Relaxed point defects in Nb2CoAl3 (Cmcm)

Each is one defect in a periodic cell, named by the atoms that it adds and removes. Nearby atoms may have rearranged, and its site needn't be the most stable one. Unless it was free, the lattice is the bulk crystal's, which may come from another functional.

One Nb vacancy (Al24Co8Nb15, net moment 1.7 μB), relaxed in r2SCAN:
47
Lattice="-5.0881 0 -8.2605 -5.0881 0 8.2605 5.0881 8.4711 0" pbc="T T T"
Co -2.806 2.814 -6.269
Al -1.221 5.046 -6.227
Co 0.116 7.139 -6.176
Nb -5.055 2.89 -4.704
Nb -2.536 7.12 -4.659
Al -4.982 0.072 -4.195
Al -2.542 4.221 -4.185
Nb -2.525 1.37 -3.571
Nb 0.012 5.589 -3.631
Co -5.043 1.365 -2.083
Al -6.307 3.413 -2.097
Al -3.854 3.446 -2.095
Al -1.221 3.425 -2.129
Co -2.485 5.587 -2.096
Al -3.76 7.65 -2.081
Al -1.291 7.708 -2.113
Al 1.332 7.686 -2.063
Nb -7.652 1.365 -0.562
Nb -5.082 5.585 -0.552
Nb 0.01 5.663 -0.599
Nb -2.522 1.373 -0.523
Al -5.111 0.029 -0.001
Al -2.564 4.264 -0.044
Al -4.997 8.438 0.062
Nb -5.102 2.889 0.495
Al 0.007 2.852 0.493
Nb -2.517 7.095 0.508
Nb 2.555 7.137 0.529
Co -2.417 2.874 1.944
Al -3.847 4.988 2.034
Al -1.227 5.076 2.031
Al 1.246 5.136 2.034
Co -0.041 7.149 2.047
Al -6.606 0.805 2.065
Al -1.305 0.772 2.086
Al -3.789 0.851 2.063
Nb -5.097 2.873 3.578
Nb -2.524 7.098 3.615
Al -5.102 0.043 4.123
Al -2.514 4.187 4.064
Nb -2.536 1.354 4.634
Nb 0.008 5.583 4.62
Al -3.845 3.43 6.113
Co -2.556 5.584 6.139
Al -1.288 7.664 6.223
Co -5.069 1.373 6.321
Al -2.513 4.269 8.219

One Co vacancy (Al24Co7Nb16, net moment 0.4 μB), relaxed in r2SCAN:
47
Lattice="-5.0881 0 -8.2605 -5.0881 0 8.2605 5.0881 8.4711 0" pbc="T T T"
Al -3.784 0.851 -6.195
Co -2.571 2.91 -6.195
Al -1.229 5.018 -6.195
Co 0 7.129 -6.195
Nb -5.088 2.925 -4.679
Nb -2.458 7.121 -4.649
Al -5.088 0.042 -4.105
Al -2.562 4.239 -4.139
Nb -2.526 1.336 -3.608
Nb 0 5.588 -3.594
Al -6.316 3.403 -2.06
Al -3.861 3.403 -2.06
Al -1.228 3.403 -2.07
Co -2.544 5.569 -2.065
Al -3.773 7.653 -2.084
Co -5.088 1.334 -2.017
Al -1.315 7.653 -2.046
Al 1.315 7.653 -2.046
Nb 0 5.563 -0.586
Nb -7.614 1.336 -0.522
Nb -2.562 1.336 -0.522
Nb -5.088 5.588 -0.536
Al 0 0.042 -0.025
Al -2.527 4.239 0.008
Al 2.527 4.239 0.008
Al 0 8.366 0.052
Nb -5.088 2.853 0.535
Nb 0 2.925 0.549
Nb -2.63 7.121 0.519
Nb 2.63 7.121 0.519
Al -6.431 0.834 2.065
Al -3.746 0.834 2.065
Al -1.304 0.851 2.065
Co -2.517 2.91 2.065
Al -3.859 5.018 2.065
Al -1.229 5.199 2.065
Al 1.229 5.199 2.065
Nb -5.088 2.853 3.595
Nb -2.63 7.121 3.611
Al -2.527 4.239 4.122
Al 0 8.366 4.078
Nb -2.562 1.336 4.652
Nb 0 5.563 4.716
Co -5.088 1.334 6.147
Al -3.861 3.403 6.19
Co -2.544 5.569 6.195
Al -1.315 7.653 6.177

One Al vacancy (Al23Co8Nb16, net moment 0.1 μB), relaxed in r2SCAN:
47
Lattice="-5.0881 0 -8.2605 -5.0881 0 8.2605 5.0881 8.4711 0" pbc="T T T"
Al -3.773 0.778 -6.195
Co -2.618 2.905 -6.195
Al -1.255 5.079 -6.195
Co 0.005 7.122 -6.195
Nb -2.55 7.146 -4.657
Nb -5.101 2.85 -4.645
Al -2.642 4.286 -4.192
Al -0.001 8.461 -4.129
Nb -2.545 1.356 -3.609
Nb -0.009 5.592 -3.609
Co -5.096 1.347 -2.07
Al -3.869 3.422 -2.054
Al -1.245 3.43 -2.106
Co -2.555 5.581 -2.084
Al -3.77 7.664 -2.051
Al -1.318 7.658 -2.06
Al 1.318 7.664 -2.079
Al -6.333 3.43 -2.025
Nb -0.009 5.59 -0.571
Nb -7.633 1.356 -0.521
Nb -2.544 1.353 -0.533
Nb -5.097 5.592 -0.521
Al -5.082 0 -0.002
Al -2.514 4.247 0.013
Al -5.089 8.461 -0.001
Al 2.446 4.286 0.062
Nb -5.102 2.888 0.548
Nb -0.013 2.85 0.515
Nb -2.529 7.107 0.539
Nb 2.539 7.146 0.526
Al -6.4 0.803 2.065
Al -1.314 0.797 2.065
Al -3.765 0.86 2.065
Co -2.491 2.896 2.065
Al -3.839 5.049 2.065
Al -0.998 5.009 2.065
Co 0.202 7.06 2.065
Nb -5.102 2.888 3.583
Nb -2.529 7.107 3.591
Al -5.082 0 4.132
Al -2.514 4.247 4.118
Nb -2.544 1.353 4.664
Nb -0.009 5.59 4.701
Co -5.096 1.347 6.2
Al -3.869 3.422 6.185
Co -2.555 5.581 6.215
Al -1.318 7.658 6.19
